Tetragonal SrCaTiPtO6 from first principles

SrCaTiPtO6 was modelled from Sr2TiPtO6 (I4/m; itself a constructed crystal) by replacing 50% of the Sr by Ca in an ordered pattern.

Method
The geometry is from HSE06 (our DFT code, 420 eV cutoff) under symmetry constraints. Single-point runs followed with RPA@r2SCAN (VASP). Values from r2SCAN (our DFT code) follow a separate relaxation.

Computing times, on virtual CPUs of a shared AMD EPYC server
Method | k-points | One run
HSE06 (our DFT code) | 7×7×7 | 69 s on 6 CPUs
r2SCAN (our DFT code) | 7×7×7 | 2 min on 1 CPU
SCAN+rVV10 (VASP) | 7×7×7 | not given
LAK (VASP) | 7×7×7 | not given
r2SCAN0 (our DFT code) | 3×3×3 | 58 s on 1 CPU
G0W0@PBEsol (VASP) | 4×4×4 | not given
evGW0@r2SCAN (VASP) | 4×4×4 | not given
RPA@r2SCAN (VASP) | n/a | not given
One run is the wall time to compute the 10-atom cell from scratch, at fixed geometry with those k-points, plus any analysis of its bands, orbitals and charges, which differs between methods. Semilocal runs correct the energies, forces and stresses of r2SCAN0 (our DFT code) for a coarse k-mesh, and a single run's time leaves them out. The RPA's time for a cell covers about twenty starts of its program, on the primitive cell and several k-meshes, which count as one run.

A machine-learned potential finds that this structure, once disturbed, distorts and gains at least 15 meV per atom. Spin-orbit coupling is left out of the properties listed below, though the crystal holds Pt. The RPA's numerical error is about 5 meV per atom in a crystal with a clear gap and 15 in one without, or at times three times that, so it doesn't resolve smaller differences.

Properties
Property | HSE06 | r2SCAN | RPA@r2SCAN
Band gap (eV) | 2.59 | 1.33 | n/a
Formation energy (eV/atom) | −2.409 | −2.576 | −2.512
Volume per atom (Å³) | 11.64 | 11.76 | n/a

In HSE06 the gap is nearly direct. The self-consistent evGW0@r2SCAN in the program VASP gives a band gap of 3.00 eV. r2SCAN0 typically makes a semiconductor's gap 0.7 eV too wide. The hybrid r2SCAN0 in our DFT code disagrees on the band gap, giving 3.67 eV.

Stability
At 0 K, HSE06 finds it unstable, with imaginary vibration at the zone centre (down to 102i cm⁻¹).

Structure
data_SrCaTiPtO6
_symmetry_space_group_name_H-M 'I-4'
_symmetry_Int_Tables_number 82
_cell_length_a 5.447
_cell_length_b 5.447
_cell_length_c 7.846
_cell_angle_alpha 90
_cell_angle_beta 90
_cell_angle_gamma 90
loop_
_atom_site_label
_atom_site_fract_x
_atom_site_fract_y
_atom_site_fract_z
O1 0 0 0.2532
O2 0.2027 0.3042 0.008
Ti1 0 0 0.5
Ca1 0 0.5 0.25
Sr1 0.5 0 0.25
Pt1 0 0 0